Relaxed structures: NbCl2I2

One point defect at a time was put into NbCl2I2: I-on-Cl antisite; I vacancy (site 2 of 2). The perfect cell has 40 atoms. Its lattice was held, and the atoms relaxed.

NbCl2I2 (Immm), relaxed in r2SCAN+D3(BJ):
{"group": "Immm", "cell": {"a": 7.573, "b": 8.202, "c": 9.774}, "sites": [["Cl", "8n", 0.2307, 0.2827, 0], ["I", "4i", 0, 0, 0.2307], ["I", "4j", 0, 0.5, 0.3045], ["Nb", "4e", 0.2095, 0, 0]]}

NbCl2I2 (Immm), relaxed in rVV10:
{"group": "Immm", "cell": {"a": 7.667, "b": 8.165, "c": 9.642}, "sites": [["Cl", "8n", 0.2303, 0.2869, 0], ["I", "4i", 0, 0, 0.2371], ["I", "4j", 0, 0.5, 0.2989], ["Nb", "4e", 0.2095, 0, 0]]}

NbCl2I2 (Immm), relaxed in r2SCAN+rVV10:
{"group": "Immm", "cell": {"a": 7.565, "b": 8.17, "c": 9.728}, "sites": [["Cl", "8n", 0.2307, 0.2839, 0], ["I", "4i", 0, 0, 0.2318], ["I", "4j", 0, 0.5, 0.3034], ["Nb", "4e", 0.2095, 0, 0]]}

A neutral I-on-Cl antisite in NbCl2I2 (Immm), 40-atom cell, relaxed in r2SCAN+D3(BJ):
40
Lattice="7.5725 -8.2024 0 7.5725 8.2024 0 -7.5725 0 9.7736" pbc="T T T"
Cl 5.793 -5.909 0
I 9.378 -5.662 0
Cl 5.899 -2.365 0
Cl 9.351 -2.256 0
Nb 1.556 -0.116 0
Nb 5.966 -0.04 0
Nb 13.528 -0.029 0
Nb 9.138 0.052 0
Cl 5.765 2.278 0
Cl 9.301 2.363 0
Cl 9.29 5.774 0
Cl 5.756 5.858 0
I 3.78 -0.114 1.909
I 11.338 0.028 1.92
I -0.026 -0.067 2.253
I 7.559 0.016 2.255
I 3.798 -4.105 2.615
I 3.82 4.152 2.664
I 7.591 -4.075 2.984
I 7.578 4.106 2.979
Nb 2.218 -4.087 4.869
Nb 5.391 -4.087 4.863
Cl -2.029 -1.765 4.913
Cl 2.046 -1.77 4.871
Cl 5.544 -1.765 4.861
Cl 9.618 -1.77 4.902
Cl -2.028 1.795 4.878
Cl 2.047 1.797 4.865
Cl 5.544 1.795 4.896
Cl 9.62 1.797 4.908
Nb 2.218 4.115 4.905
Nb 5.391 4.116 4.911
I 0.019 -4.075 6.789
I 0.005 4.106 6.795
I 3.82 -4.051 7.109
I 3.798 4.097 7.159
I 7.546 -0.067 7.521
I -0.014 0.016 7.519
I -3.793 -0.114 7.864
I 3.766 0.028 7.854

A neutral I-on-Cl antisite in NbCl2I2 (Immm), 40-atom cell, relaxed in rVV10:
40
Lattice="7.6666 -8.1652 0 7.6666 8.1652 0 -7.6666 0 9.6421" pbc="T T T"
Cl 5.875 -5.849 0
I 9.485 -5.622 0
Cl 5.98 -2.385 0
Cl 9.469 -2.269 0
Nb 1.57 -0.129 0
Nb 6.041 -0.035 0
Nb 13.693 -0.032 0
Nb 9.247 0.061 0
Cl 5.838 2.308 0
Cl 9.416 2.392 0
Cl 9.41 5.702 0
Cl 5.833 5.793 0
I 3.829 -0.114 1.938
I 11.479 0.033 1.95
I -0.029 -0.074 2.285
I 7.653 0.024 2.287
I 3.847 -4.09 2.515
I 3.87 4.145 2.574
I 7.684 -4.052 2.895
I 7.67 4.081 2.884
Nb 2.246 -4.069 4.798
Nb 5.458 -4.07 4.794
Cl -2.058 -1.723 4.849
Cl 2.071 -1.727 4.803
Cl 5.609 -1.723 4.793
Cl 9.738 -1.727 4.839
Cl -2.06 1.75 4.813
Cl 2.075 1.755 4.792
Cl 5.607 1.75 4.829
Cl 9.742 1.755 4.85
Nb 2.246 4.096 4.844
Nb 5.458 4.095 4.848
I 0.017 -4.052 6.747
I 0.004 4.081 6.758
I 3.87 -4.021 7.068
I 3.847 4.076 7.127
I 7.637 -0.074 7.357
I -0.013 0.024 7.355
I -3.838 -0.114 7.704
I 3.813 0.033 7.692

A neutral I-on-Cl antisite in NbCl2I2 (Immm), 40-atom cell, relaxed in r2SCAN+rVV10:
40
Lattice="7.5646 -8.1702 0 7.5646 8.1702 0 -7.5646 0 9.7279" pbc="T T T"
Cl 5.787 -5.875 0
I 9.368 -5.636 0
Cl 5.895 -2.364 0
Cl 9.345 -2.253 0
Nb 1.554 -0.119 0
Nb 5.962 -0.038 0
Nb 13.513 -0.028 0
Nb 9.127 0.055 0
Cl 5.76 2.281 0
Cl 9.293 2.366 0
Cl 9.282 5.739 0
Cl 5.75 5.825 0
I 3.777 -0.113 1.91
I 11.327 0.03 1.922
I -0.026 -0.066 2.253
I 7.552 0.018 2.256
I 3.794 -4.091 2.59
I 3.817 4.137 2.642
I 7.583 -4.059 2.961
I 7.569 4.088 2.955
Nb 2.215 -4.072 4.845
Nb 5.385 -4.072 4.839
Cl 2.042 -1.754 4.848
Cl 5.538 -1.749 4.838
Cl 2.044 1.78 4.841
Cl 9.607 -1.754 4.88
Cl -2.027 -1.749 4.89
Cl -2.028 1.777 4.855
Cl 5.537 1.777 4.873
Cl 9.609 1.78 4.887
Nb 2.215 4.098 4.883
Nb 5.385 4.099 4.889
I 0.018 -4.059 6.767
I 0.004 4.088 6.773
I 3.817 -4.034 7.086
I 3.794 4.08 7.137
I 7.538 -0.066 7.475
I -0.013 0.018 7.472
I -3.788 -0.113 7.818
I 3.762 0.03 7.806

A neutral I vacancy (site 2 of 2) in NbCl2I2 (Immm), 40-atom cell, spin-polarized, relaxed in r2SCAN+D3(BJ):
{"group": "Fmm2", "cell": {"a": 15.145, "b": 16.405, "c": 19.547}, "sites": [["Cl", "16e", 0.1135, 0.1098, 0.5024], ["Cl", "16e", 0.1162, 0.107, 0.9991], ["Cl", "16e", 0.1164, 0.1321, 0.7347], ["Cl", "16e", 0.1381, 0.1427, 0.2536], ["I", "4a", 0, 0, 0.1555], ["I", "4a", 0, 0, 0.3506], ["I", "4a", 0, 0, 0.85], ["I", "8b", 0.25, 0.25, 0.0975], ["I", "8b", 0.25, 0.25, 0.4022], ["I", "8c", 0, 0.2424, 0.1146], ["I", "8c", 0, 0.2498, 0.8843], ["I", "8d", 0.2471, 0, 0.3714], ["I", "8d", 0.2492, 0, 0.1373], ["Nb", "8d", 0.1447, 0, 0.253], ["Nb", "8d", 0.1555, 0, 0.7579], ["Nb", "16e", 0.1048, 0.2484, 0.9998]]}

A neutral I vacancy (site 2 of 2) in NbCl2I2 (Immm), 40-atom cell, spin-polarized, relaxed in rVV10:
{"group": "Fmm2", "cell": {"a": 15.333, "b": 16.33, "c": 19.284}, "sites": [["Cl", "16e", 0.1128, 0.1075, 0.503], ["Cl", "16e", 0.1161, 0.1048, 0.9991], ["Cl", "16e", 0.1164, 0.1343, 0.7353], ["Cl", "16e", 0.1381, 0.1448, 0.2529], ["I", "4a", 0, 0, 0.1519], ["I", "4a", 0, 0, 0.3527], ["I", "4a", 0, 0, 0.8528], ["I", "8b", 0.25, 0.25, 0.1003], ["I", "8b", 0.25, 0.25, 0.3994], ["I", "8c", 0, 0.2411, 0.1176], ["I", "8c", 0, 0.25, 0.881], ["I", "8d", 0.2468, 0, 0.374], ["I", "8d", 0.25, 0, 0.634], ["Nb", "8d", 0.1445, 0, 0.2523], ["Nb", "8d", 0.1551, 0, 0.758], ["Nb", "16e", 0.1046, 0.2484, 0.9997]]}

A neutral I vacancy (site 2 of 2) in NbCl2I2 (Immm), 40-atom cell, spin-polarized, relaxed in r2SCAN+rVV10:
{"group": "Fmm2", "cell": {"a": 15.129, "b": 16.34, "c": 19.456}, "sites": [["Cl", "16e", 0.1134, 0.1092, 0.5024], ["Cl", "16e", 0.1162, 0.1064, 0.9991], ["Cl", "16e", 0.1168, 0.1329, 0.7351], ["Cl", "16e", 0.1381, 0.1433, 0.2534], ["I", "4a", 0, 0, 0.1548], ["I", "4a", 0, 0, 0.3509], ["I", "4a", 0, 0, 0.8505], ["I", "8b", 0.25, 0.25, 0.0979], ["I", "8b", 0.25, 0.25, 0.4016], ["I", "8c", 0, 0.2422, 0.1151], ["I", "8c", 0, 0.2497, 0.8837], ["I", "8d", 0.2469, 0, 0.3719], ["I", "8d", 0.2494, 0, 0.1367], ["Nb", "8d", 0.1448, 0, 0.2529], ["Nb", "8d", 0.1554, 0, 0.758], ["Nb", "16e", 0.1047, 0.2483, 0.9997]]}
